Relaxed structures: P-6m2 GaSe(0001) on P42/mnm TiO2(110)

6 cells of GaSe(0001) on 4 of TiO2(110), with [10-10] along [1-10]; the film is strained by +4.9% and −0.4% in the plane and −1.3% along its normal. The learned potential PET-MAD placed the film on the substrate, for up to three pairs of terminations. DFT then relaxed up to 6 Å on each side of the interface, with the rest of the substrate held and the rest of the film rigid, and the same atoms of each slab alone.

The interface (48 Ga, 96 O, 48 Se and 48 Ti atoms), relaxed in r2SCAN+rVV10:
240
Lattice="0 6.4877 0 -11.8296 0 0 0 0 64" pbc="T T F"
O -11.819 6.484 7.192
O -8.862 6.484 7.192
O -5.905 6.484 7.192
O -2.947 6.484 7.192
Ti -10.333 0.003 8.254
Ti -7.375 0.003 8.254
Ti -4.418 0.003 8.254
Ti -1.461 0.003 8.254
O -10.346 2.026 8.32
O -7.389 2.026 8.32
O -4.431 2.026 8.32
O -1.474 2.026 8.32
O -10.345 4.46 8.325
O -7.387 4.46 8.325
O -4.43 4.46 8.325
O -1.473 4.46 8.325
Ti -11.826 3.245 8.647
Ti -8.869 3.245 8.647
Ti -5.911 3.245 8.647
Ti -2.954 3.245 8.647
O -8.872 0.003 9.73
O -5.915 0.003 9.73
O -2.957 0.003 9.73
O 0 0.003 9.73
O -8.872 3.242 10.444
O -5.915 3.242 10.444
O -2.957 3.242 10.444
O 0 3.242 10.444
Ti -11.818 6.487 11.582
Ti -8.861 6.487 11.582
Ti -5.903 6.487 11.582
Ti -2.946 6.487 11.582
O -10.351 1.298 11.691
O -7.394 1.298 11.691
O -4.436 1.298 11.691
O -1.479 1.298 11.691
O -10.352 5.187 11.691
O -7.394 5.187 11.691
O -4.437 5.187 11.691
O -1.48 5.187 11.691
Ti -10.351 3.243 11.803
Ti -7.394 3.243 11.803
Ti -4.437 3.243 11.803
Ti -1.479 3.243 11.803
O -8.872 3.244 12.979
O -5.915 3.244 12.979
O -2.957 3.244 12.979
O 0 3.244 12.979
O -8.872 0 13.683
O -5.915 0 13.683
O -2.957 0 13.683
O 0 0 13.683
Ti -10.351 0 14.953
Ti -7.394 0 14.953
Ti -4.436 0 14.953
Ti -1.479 0 14.953
O -10.351 1.974 14.953
O -7.394 1.974 14.953
O -4.436 1.974 14.953
O -1.479 1.974 14.953
Ti -8.872 3.244 14.953
Ti -5.915 3.244 14.953
Ti -2.957 3.244 14.953
Ti 0 3.244 14.953
O -10.351 4.514 14.953
O -7.394 4.514 14.953
O -4.436 4.514 14.953
O -1.479 4.514 14.953
O -8.872 0 16.223
O -5.915 0 16.223
O -2.957 0 16.223
O 0 0 16.223
O -8.872 3.244 16.927
O -5.915 3.244 16.927
O -2.957 3.244 16.927
O 0 3.244 16.927
Ti -8.872 0 18.196
Ti -5.915 0 18.196
Ti -2.957 0 18.196
Ti 0 0 18.196
O -10.351 1.27 18.196
O -7.394 1.27 18.196
O -4.436 1.27 18.196
O -1.479 1.27 18.196
Ti -10.351 3.244 18.196
Ti -7.394 3.244 18.196
Ti -4.436 3.244 18.196
Ti -1.479 3.244 18.196
O -10.351 5.218 18.196
O -7.394 5.218 18.196
O -4.436 5.218 18.196
O -1.479 5.218 18.196
O -8.872 3.244 19.466
O -5.915 3.244 19.466
O -2.957 3.244 19.466
O 0 3.244 19.466
O -8.872 0 20.17
O -5.915 0 20.17
O -2.957 0 20.17
O 0 0 20.17
Ti -10.351 0.068 21.357
Ti -7.393 0.068 21.357
Ti -4.436 0.068 21.356
Ti -1.478 0.068 21.357
O -10.349 1.949 21.44
O -7.396 1.949 21.44
O -4.439 1.95 21.433
O -1.477 1.95 21.433
O -10.353 4.543 21.442
O -7.393 4.543 21.442
O -4.434 4.543 21.448
O -1.48 4.543 21.448
Ti -8.872 3.301 21.539
Ti -5.915 3.3 21.539
Ti -2.958 3.297 21.538
Ti 0 3.299 21.539
O -5.915 0.003 22.717
O -2.958 0.015 22.717
O 0 0.006 22.717
O -8.873 6.482 22.717
O -5.916 3.242 23.393
O -2.958 3.222 23.392
O 0 3.237 23.392
O -8.873 3.257 23.395
Ti -8.873 6.481 24.524
Ti -5.915 6.483 24.523
Ti -2.958 6.483 24.523
Ti -0.001 6.483 24.523
O -10.35 1.213 24.816
O -7.396 1.213 24.812
O -4.439 1.214 24.847
O -10.354 5.263 24.838
O -7.392 5.263 24.843
O -4.435 5.265 24.806
O -1.481 5.265 24.802
O -1.478 1.214 24.851
Ti -10.351 3.238 24.857
Ti -7.395 3.238 24.858
Ti -4.437 3.238 24.855
Ti -1.479 3.238 24.855
O -8.873 3.199 25.927
O -5.915 3.236 25.924
O -0.002 3.247 25.923
O -2.958 3.285 25.922
Se -10.914 1.623 28.474
Se -6.983 1.625 28.473
Se -3.035 1.611 28.483
Se -8.949 4.93 28.451
Se -5.005 4.917 28.451
Se -1.063 4.914 28.451
Ga -10.919 3.843 29.542
Ga -6.978 3.844 29.542
Ga -3.034 3.838 29.543
Ga -8.948 0.6 29.608
Ga -5.011 0.593 29.604
Ga -1.058 0.591 29.604
Ga -8.948 0.599 32.025
Ga -5.007 0.598 32.024
Ga -1.061 0.598 32.024
Ga -10.919 3.842 31.991
Ga -6.978 3.842 31.991
Ga -3.034 3.841 31.993
Se -10.92 1.648 33.124
Se -6.977 1.648 33.124
Se -3.034 1.648 33.124
Se -8.949 4.892 33.124
Se -5.006 4.892 33.124
Se -1.062 4.892 33.124
Se -8.95 2.709 36.36
Se -5.007 2.709 36.36
Se -1.063 2.709 36.36
Se -10.922 5.953 36.36
Se -6.978 5.953 36.36
Se -3.035 5.953 36.36
Ga -10.922 1.659 37.483
Ga -6.979 1.659 37.483
Ga -3.035 1.659 37.483
Ga -8.95 4.903 37.483
Ga -5.007 4.903 37.483
Ga -1.064 4.903 37.483
Ga -10.92 1.658 39.917
Ga -6.977 1.658 39.917
Ga -3.034 1.658 39.917
Ga -8.949 4.902 39.917
Ga -5.005 4.902 39.917
Ga -1.062 4.902 39.917
Se -8.948 2.708 41.04
Se -5.005 2.708 41.04
Se -1.062 2.708 41.04
Se -10.92 5.952 41.04
Se -6.977 5.952 41.04
Se -3.033 5.952 41.04
Se -10.922 1.649 44.272
Se -6.979 1.649 44.272
Se -3.035 1.649 44.272
Se -8.95 4.893 44.272
Se -5.007 4.893 44.272
Se -1.064 4.893 44.272
Ga -8.95 0.597 45.394
Ga -5.007 0.597 45.394
Ga -1.064 0.597 45.394
Ga -10.922 3.841 45.394
Ga -6.979 3.841 45.394
Ga -3.036 3.841 45.394
Ga -8.949 0.596 47.827
Ga -5.006 0.596 47.827
Ga -1.063 0.596 47.827
Ga -10.921 3.84 47.827
Ga -6.978 3.84 47.827
Ga -3.034 3.84 47.827
Se -10.92 1.648 48.948
Se -6.977 1.648 48.948
Se -3.034 1.648 48.948
Se -8.949 4.892 48.948
Se -5.006 4.892 48.948
Se -1.062 4.892 48.948
Se -8.95 2.709 52.184
Se -5.007 2.709 52.184
Se -1.063 2.709 52.184
Se -10.922 5.953 52.184
Se -6.978 5.953 52.184
Se -3.035 5.953 52.184
Ga -10.921 1.659 53.307
Ga -6.978 1.659 53.307
Ga -3.034 1.659 53.307
Ga -8.949 4.902 53.307
Ga -5.006 4.902 53.307
Ga -1.063 4.902 53.307
Ga -10.924 1.66 55.751
Ga -6.981 1.66 55.751
Ga -3.038 1.66 55.751
Ga -8.953 4.904 55.751
Ga -5.01 4.904 55.751
Ga -1.066 4.904 55.751
Se -8.951 2.712 56.876
Se -5.008 2.712 56.876
Se -1.065 2.712 56.876
Se -10.923 5.956 56.876
Se -6.98 5.956 56.876
Se -3.036 5.956 56.876

The strained slab of P-6m2 GaSe(0001) alone (48 Ga and 48 Se atoms), relaxed in r2SCAN+rVV10:
96
Lattice="0 6.4877 0 -11.8296 0 0 0 0 43.2" pbc="T T F"
Se -6.977 1.649 7.379
Se -10.922 1.651 7.382
Se -3.036 1.651 7.381
Se -8.949 4.894 7.382
Se -5.008 4.894 7.383
Se -1.063 4.897 7.381
Ga -8.952 0.6 8.503
Ga -5.008 0.599 8.505
Ga -1.065 0.601 8.505
Ga -10.924 3.843 8.505
Ga -6.98 3.841 8.505
Ga -3.036 3.843 8.506
Ga -8.949 0.596 10.948
Ga -5.006 0.596 10.948
Ga -1.062 0.596 10.948
Ga -10.92 3.839 10.947
Ga -6.977 3.838 10.948
Ga -3.034 3.838 10.948
Se -10.921 1.646 12.069
Se -6.978 1.646 12.069
Se -3.034 1.646 12.069
Se -8.949 4.89 12.069
Se -5.006 4.89 12.069
Se -1.063 4.89 12.069
Se -8.95 2.707 15.305
Se -5.007 2.707 15.305
Se -1.064 2.707 15.305
Se -10.922 5.951 15.305
Se -6.979 5.951 15.305
Se -3.035 5.951 15.305
Ga -10.922 1.657 16.428
Ga -6.979 1.657 16.428
Ga -3.036 1.657 16.428
Ga -8.951 4.901 16.428
Ga -5.007 4.901 16.428
Ga -1.064 4.901 16.428
Ga -10.921 1.656 18.863
Ga -6.977 1.656 18.863
Ga -3.034 1.656 18.863
Ga -8.949 4.9 18.863
Ga -5.006 4.9 18.863
Ga -1.063 4.9 18.863
Se -8.949 2.706 19.985
Se -5.005 2.706 19.985
Se -1.062 2.706 19.985
Se -10.92 5.95 19.985
Se -6.977 5.95 19.985
Se -3.034 5.95 19.985
Se -10.922 1.647 23.218
Se -6.979 1.647 23.218
Se -3.036 1.647 23.218
Se -8.951 4.891 23.218
Se -5.007 4.891 23.218
Se -1.064 4.891 23.218
Ga -8.951 0.595 24.339
Ga -5.008 0.595 24.339
Ga -1.064 0.595 24.339
Ga -10.922 3.839 24.339
Ga -6.979 3.839 24.339
Ga -3.036 3.839 24.339
Ga -8.95 0.595 26.772
Ga -5.006 0.595 26.772
Ga -1.063 0.595 26.772
Ga -10.921 3.838 26.772
Ga -6.978 3.838 26.772
Ga -3.035 3.838 26.772
Se -10.921 1.646 27.893
Se -6.978 1.646 27.893
Se -3.034 1.646 27.893
Se -8.949 4.89 27.893
Se -5.006 4.89 27.893
Se -1.063 4.89 27.893
Se -8.95 2.707 31.129
Se -5.007 2.707 31.129
Se -1.064 2.707 31.129
Se -10.922 5.951 31.129
Se -6.979 5.951 31.129
Se -3.035 5.951 31.129
Ga -10.921 1.657 32.252
Ga -6.978 1.657 32.252
Ga -3.035 1.657 32.252
Ga -8.95 4.9 32.252
Ga -5.006 4.9 32.252
Ga -1.063 4.9 32.252
Ga -10.925 1.658 34.696
Ga -6.981 1.658 34.696
Ga -3.038 1.658 34.696
Ga -8.953 4.902 34.696
Ga -5.01 4.902 34.696
Ga -1.067 4.902 34.696
Se -8.952 2.71 35.821
Se -5.008 2.71 35.821
Se -1.065 2.71 35.821
Se -10.923 5.954 35.821
Se -6.98 5.954 35.821
Se -3.037 5.954 35.821

The interface (48 Ga, 96 O, 48 Se and 48 Ti atoms), relaxed in r2SCAN+rVV10:
240
Lattice="0 6.4877 0 -11.8296 0 0 0 0 64" pbc="T T F"
O -11.819 6.484 7.194
O -8.862 6.484 7.194
O -5.905 6.484 7.194
O -2.947 6.484 7.194
Ti -10.333 0.003 8.255
Ti -7.375 0.003 8.255
Ti -4.418 0.003 8.255
Ti -1.461 0.003 8.255
O -10.346 2.026 8.321
O -7.389 2.026 8.321
O -4.431 2.026 8.321
O -1.474 2.026 8.321
O -10.345 4.46 8.327
O -7.387 4.46 8.327
O -4.43 4.46 8.327
O -1.473 4.46 8.327
Ti -11.826 3.245 8.649
Ti -8.869 3.245 8.649
Ti -5.911 3.245 8.649
Ti -2.954 3.245 8.649
O -8.872 0.003 9.732
O -5.915 0.003 9.732
O -2.957 0.003 9.732
O 0 0.003 9.732
O -8.872 3.242 10.446
O -5.915 3.242 10.446
O -2.957 3.242 10.446
O 0 3.242 10.446
Ti -11.818 6.487 11.584
Ti -8.861 6.487 11.584
Ti -5.903 6.487 11.584
Ti -2.946 6.487 11.584
O -10.351 1.298 11.693
O -7.394 1.298 11.693
O -4.436 1.298 11.693
O -1.479 1.298 11.693
O -10.352 5.187 11.693
O -7.394 5.187 11.693
O -4.437 5.187 11.693
O -1.48 5.187 11.693
Ti -10.351 3.243 11.804
Ti -7.394 3.243 11.804
Ti -4.437 3.243 11.804
Ti -1.479 3.243 11.804
O -8.872 3.244 12.98
O -5.915 3.244 12.98
O -2.957 3.244 12.98
O 0 3.244 12.98
O -8.872 0 13.684
O -5.915 0 13.684
O -2.957 0 13.684
O 0 0 13.684
Ti -10.351 0 14.954
Ti -7.394 0 14.954
Ti -4.436 0 14.954
Ti -1.479 0 14.954
O -10.351 1.974 14.954
O -7.394 1.974 14.954
O -4.436 1.974 14.954
O -1.479 1.974 14.954
Ti -8.872 3.244 14.954
Ti -5.915 3.244 14.954
Ti -2.957 3.244 14.954
Ti 0 3.244 14.954
O -10.351 4.514 14.954
O -7.394 4.514 14.954
O -4.436 4.514 14.954
O -1.479 4.514 14.954
O -8.872 0 16.224
O -5.915 0 16.224
O -2.957 0 16.224
O 0 0 16.224
O -8.872 3.244 16.928
O -5.915 3.244 16.928
O -2.957 3.244 16.928
O 0 3.244 16.928
Ti -8.872 0 18.198
Ti -5.915 0 18.198
Ti -2.957 0 18.198
Ti 0 0 18.198
O -10.351 1.27 18.198
O -7.394 1.27 18.198
O -4.436 1.27 18.198
O -1.479 1.27 18.198
Ti -10.351 3.244 18.198
Ti -7.394 3.244 18.198
Ti -4.436 3.244 18.198
Ti -1.479 3.244 18.198
O -10.351 5.218 18.198
O -7.394 5.218 18.198
O -4.436 5.218 18.198
O -1.479 5.218 18.198
O -8.872 3.244 19.468
O -5.915 3.244 19.468
O -2.957 3.244 19.468
O 0 3.244 19.468
O -8.872 0 20.172
O -5.915 0 20.172
O -2.957 0 20.172
O 0 0 20.172
Ti -10.35 0.067 21.359
Ti -7.393 0.067 21.359
Ti -4.436 0.068 21.358
Ti -1.478 0.068 21.358
O -10.349 1.949 21.442
O -7.396 1.949 21.442
O -4.439 1.949 21.435
O -1.477 1.949 21.435
O -10.352 4.543 21.443
O -7.392 4.543 21.444
O -4.434 4.543 21.45
O -1.48 4.543 21.45
Ti -11.828 3.299 21.54
Ti -8.871 3.301 21.541
Ti -5.913 3.299 21.54
Ti -2.956 3.296 21.54
O -5.915 0.004 22.718
O -2.958 0.014 22.718
O 0 0.004 22.718
O -8.873 6.481 22.719
O -5.915 3.239 23.394
O -2.958 3.221 23.393
O 0 3.239 23.394
O -8.873 3.257 23.396
Ti -8.873 6.481 24.525
Ti -5.915 6.482 24.525
Ti -2.958 6.483 24.524
Ti 0 6.482 24.525
O -10.349 1.212 24.815
O -7.396 1.212 24.816
O -10.354 5.263 24.843
O -7.391 5.263 24.843
O -4.434 5.264 24.806
O -1.481 5.264 24.806
O -4.439 1.213 24.851
O -1.477 1.213 24.85
Ti -10.351 3.237 24.859
Ti -7.394 3.237 24.859
Ti -4.436 3.237 24.857
Ti -1.479 3.237 24.857
O -8.873 3.197 25.928
O -5.915 3.241 25.925
O -0.001 3.239 25.925
O -2.958 3.284 25.924
Se -10.829 1.619 28.475
Se -6.897 1.617 28.475
Se -2.949 1.605 28.483
Se -8.862 4.925 28.454
Se -4.919 4.908 28.452
Se -0.977 4.909 28.453
Ga -10.834 3.838 29.543
Ga -6.892 3.836 29.543
Ga -2.948 3.831 29.544
Ga -8.863 0.594 29.61
Ga -4.924 0.584 29.605
Ga -0.972 0.586 29.605
Ga -8.863 0.595 32.026
Ga -4.921 0.594 32.025
Ga -0.975 0.594 32.025
Ga -10.834 3.838 31.993
Ga -6.892 3.838 31.993
Ga -2.948 3.837 31.994
Se -10.835 1.644 33.126
Se -6.891 1.644 33.126
Se -2.948 1.644 33.126
Se -8.863 4.888 33.126
Se -4.92 4.888 33.126
Se -0.977 4.888 33.126
Se -8.865 0.586 36.359
Se -4.922 0.586 36.359
Se -0.978 0.586 36.359
Se -10.836 3.829 36.359
Se -6.893 3.829 36.359
Se -2.95 3.829 36.359
Ga -8.865 2.777 37.48
Ga -4.922 2.777 37.48
Ga -0.979 2.777 37.48
Ga -10.837 6.021 37.48
Ga -6.894 6.021 37.48
Ga -2.95 6.021 37.48
Ga -8.864 2.777 39.913
Ga -4.921 2.777 39.913
Ga -0.978 2.777 39.913
Ga -10.836 6.021 39.913
Ga -6.892 6.021 39.913
Ga -2.949 6.021 39.913
Se -8.864 0.585 41.034
Se -4.92 0.585 41.034
Se -0.977 0.585 41.034
Se -10.835 3.829 41.034
Se -6.892 3.829 41.034
Se -2.949 3.829 41.034
Se -10.836 1.646 44.27
Se -6.893 1.646 44.27
Se -2.95 1.646 44.27
Se -8.865 4.889 44.27
Se -4.921 4.889 44.27
Se -0.978 4.889 44.27
Ga -8.865 0.595 45.393
Ga -4.922 0.595 45.393
Ga -0.978 0.595 45.393
Ga -10.836 3.839 45.393
Ga -6.893 3.839 45.393
Ga -2.95 3.839 45.393
Ga -8.863 0.594 47.828
Ga -4.92 0.594 47.828
Ga -0.977 0.594 47.828
Ga -10.835 3.838 47.828
Ga -6.892 3.838 47.828
Ga -2.949 3.838 47.828
Se -10.835 1.644 48.95
Se -6.891 1.644 48.95
Se -2.948 1.644 48.95
Se -8.863 4.888 48.95
Se -4.92 4.888 48.95
Se -0.977 4.888 48.95
Se -8.865 0.586 52.182
Se -4.922 0.586 52.182
Se -0.978 0.586 52.182
Se -10.836 3.829 52.182
Se -6.893 3.829 52.182
Se -2.95 3.829 52.182
Ga -8.864 2.779 53.305
Ga -4.921 2.779 53.305
Ga -0.978 2.779 53.305
Ga -10.836 6.022 53.305
Ga -6.893 6.022 53.305
Ga -2.949 6.022 53.305
Ga -8.867 2.782 55.749
Ga -4.924 2.782 55.749
Ga -0.981 2.782 55.749
Ga -10.839 6.026 55.749
Ga -6.896 6.026 55.749
Ga -2.953 6.026 55.749
Se -8.866 0.59 56.873
Se -4.923 0.59 56.873
Se -0.979 0.59 56.873
Se -10.837 3.834 56.873
Se -6.894 3.834 56.873
Se -2.951 3.834 56.873

The strained slab of P-6m2 GaSe(0001) alone (48 Ga and 48 Se atoms), relaxed in r2SCAN+rVV10:
96
Lattice="0 6.4877 0 -11.8296 0 0 0 0 43.2" pbc="T T F"
Se -10.834 1.643 7.38
Se -6.891 1.643 7.38
Se -2.948 1.643 7.38
Se -8.863 4.886 7.38
Se -4.92 4.886 7.38
Se -0.976 4.886 7.38
Ga -8.864 0.591 8.505
Ga -4.921 0.591 8.505
Ga -0.978 0.591 8.505
Ga -10.836 3.835 8.505
Ga -6.893 3.835 8.505
Ga -2.95 3.835 8.505
Ga -8.861 0.589 10.948
Ga -4.918 0.589 10.948
Ga -0.975 0.589 10.948
Ga -10.833 3.833 10.948
Ga -6.89 3.833 10.948
Ga -2.947 3.833 10.948
Se -10.834 1.64 12.073
Se -6.89 1.64 12.073
Se -2.947 1.64 12.073
Se -8.862 4.884 12.073
Se -4.919 4.884 12.073
Se -0.975 4.884 12.073
Se -8.864 0.581 15.305
Se -4.921 0.581 15.305
Se -0.978 0.581 15.305
Se -10.835 3.825 15.305
Se -6.892 3.825 15.305
Se -2.949 3.825 15.305
Ga -8.864 2.773 16.426
Ga -4.921 2.773 16.426
Ga -0.978 2.773 16.426
Ga -10.836 6.017 16.426
Ga -6.892 6.017 16.426
Ga -2.949 6.017 16.426
Ga -8.863 2.772 18.86
Ga -4.92 2.772 18.86
Ga -0.977 2.772 18.86
Ga -10.835 6.016 18.86
Ga -6.891 6.016 18.86
Ga -2.948 6.016 18.86
Se -8.863 0.581 19.981
Se -4.919 0.581 19.981
Se -0.976 0.581 19.981
Se -10.834 3.824 19.981
Se -6.891 3.824 19.981
Se -2.948 3.824 19.981
Se -10.835 1.641 23.216
Se -6.892 1.641 23.216
Se -2.949 1.641 23.216
Se -8.864 4.885 23.216
Se -4.92 4.885 23.216
Se -0.977 4.885 23.216
Ga -8.864 0.591 24.339
Ga -4.921 0.591 24.339
Ga -0.977 0.591 24.339
Ga -10.835 3.835 24.339
Ga -6.892 3.835 24.339
Ga -2.949 3.835 24.339
Ga -8.862 0.59 26.774
Ga -4.919 0.59 26.774
Ga -0.976 0.59 26.774
Ga -10.834 3.834 26.774
Ga -6.891 3.834 26.774
Ga -2.947 3.834 26.774
Se -10.834 1.64 27.897
Se -6.89 1.64 27.897
Se -2.947 1.64 27.897
Se -8.862 4.884 27.897
Se -4.919 4.884 27.897
Se -0.975 4.884 27.897
Se -8.864 0.581 31.129
Se -4.921 0.581 31.129
Se -0.978 0.581 31.129
Se -10.835 3.825 31.129
Se -6.892 3.825 31.129
Se -2.949 3.825 31.129
Ga -8.863 2.774 32.252
Ga -4.92 2.774 32.252
Ga -0.977 2.774 32.252
Ga -10.835 6.018 32.252
Ga -6.892 6.018 32.252
Ga -2.948 6.018 32.252
Ga -8.866 2.778 34.696
Ga -4.923 2.778 34.696
Ga -0.98 2.778 34.696
Ga -10.838 6.022 34.696
Ga -6.895 6.022 34.696
Ga -2.951 6.022 34.696
Se -8.865 0.586 35.82
Se -4.922 0.586 35.82
Se -0.978 0.586 35.82
Se -10.836 3.83 35.82
Se -6.893 3.83 35.82
Se -2.95 3.83 35.82
